Relaxed surfaces of Ga2MnF6 (Pnma)

Miller indices refer to the conventional cell with roughly a = 7.2 Å, b = 7.3 Å, c = 10.4 Å. A slab's termination, or an adsorbate's site, needn't be the most stable one. Unless it was free, the lattice is the bulk crystal's, which may come from another functional.

A (021) slab (72 F, 24 Ga and 12 Mn atoms), relaxed in r2SCAN+U with the first 45 atoms held:
108
Lattice="7.0871 0 0 0 21.3001 0 0 0 25.8713" pbc="T T F"
F 0.553 11.672 11
F 0.617 17.487 11.103
Ga 6.703 0.533 11.181
F 1.732 15.049 11.234
F 3.97 0.183 11.311
Ga 0 5.123 11.453
Ga 0 15.773 11.453
F 3.118 10.062 11.595
Ga 0.384 9.712 11.725
F 5.356 16.497 11.672
F 6.471 14.058 11.803
F 6.534 19.873 11.906
F 1.732 4.715 12.09
Mn 1.471 19.034 12.216
F 6.471 3.593 12.302
F 2.927 12.618 12.336
Mn 5.014 18.477 12.422
F 5.275 11.496 12.548
F 2.99 17.638 12.732
F 2.927 2.152 12.835
Ga 3.927 6.499 12.913
F 6.661 6.148 13.043
F 1.812 21.014 12.966
Ga 3.544 0.438 13.185
Ga 3.544 11.088 13.185
F 0.426 16.028 13.327
F 5.275 1.162 13.404
Ga 3.16 15.677 13.457
F 4.16 20.024 13.535
F 4.097 4.538 13.638
F 1.812 10.681 13.822
Mn 2.073 3.699 13.948
F 4.16 9.558 14.034
F 0.617 18.583 14.068
Mn 5.617 3.142 14.154
F 5.356 17.461 14.28
F 0.553 2.303 14.464
F 0.617 8.118 14.567
Ga 6.703 12.464 14.645
F 1.732 5.679 14.698
F 3.97 12.114 14.775
Ga 0 6.403 14.917
Ga 0 17.053 14.917
F 3.118 0.693 15.059
F 5.356 7.127 15.136
F 0.421 14.769 6.438
F 5.116 14.816 7.671
Ga 6.211 10.193 7.855
Ga 6.902 14.376 8.02
F 4.391 9.041 8.131
F 6.739 7.093 8.177
F 4.118 20.663 8.365
F 3.243 6.078 8.534
F 6.334 12.704 8.65
F 1.516 13.909 8.695
Ga 3.836 15.729 8.969
Mn 1.415 6.649 9.067
Mn 5.022 6.764 9.112
F 2.896 11.279 9.314
F 2.007 8.697 9.429
F 2.413 1.11 9.54
F 6.691 15.473 9.556
F 0.635 4.643 9.732
Ga 3.584 9.641 9.765
Ga 3.188 20.611 9.829
F 5.338 10.524 9.918
Ga 3.013 2.92 10.035
F 4.1 13.763 10.097
F 1.511 20.109 10.289
Mn 2.147 13.041 10.435
F 4.398 8.11 10.512
F 5.368 5.483 10.734
Mn 5.648 12.544 10.675
F 3.861 19.075 10.653
F 0.561 6.869 10.898
F 6.481 4.7 15.267
F 1.74 16.576 15.492
Mn 1.473 9.626 15.607
Ga 0.297 0.524 15.697
F 6.567 10.277 15.651
F 2.878 3.382 15.904
Mn 4.905 9.052 15.853
F 6.468 15.56 15.891
F 5.129 2.22 16.003
F 2.655 13.913 16.124
F 2.934 8.324 16.285
F 1.797 11.463 16.495
F 6.792 18.156 16.479
Ga 3.42 1.735 16.568
F 0.53 6.761 16.726
Ga 3.52 12.365 16.667
F 5.21 13.147 16.904
Ga 2.5 6.204 17.002
F 4.203 10.643 16.984
F 1.687 1.42 17.105
Mn 2.081 15.562 17.278
Mn 5.747 15.048 17.757
F 4.117 0.75 17.922
F 0.59 14.25 18.143
F 3.859 15.41 18.154
F 1.461 17.236 18.237
Ga 6.981 18.297 18.318
F 5.333 19.248 18.386
F 2.953 12.643 18.451
Ga 0.992 12.28 18.827
F 6.141 16.763 18.894
F 0.769 19.625 19.073
Ga 3.84 20.291 19.269
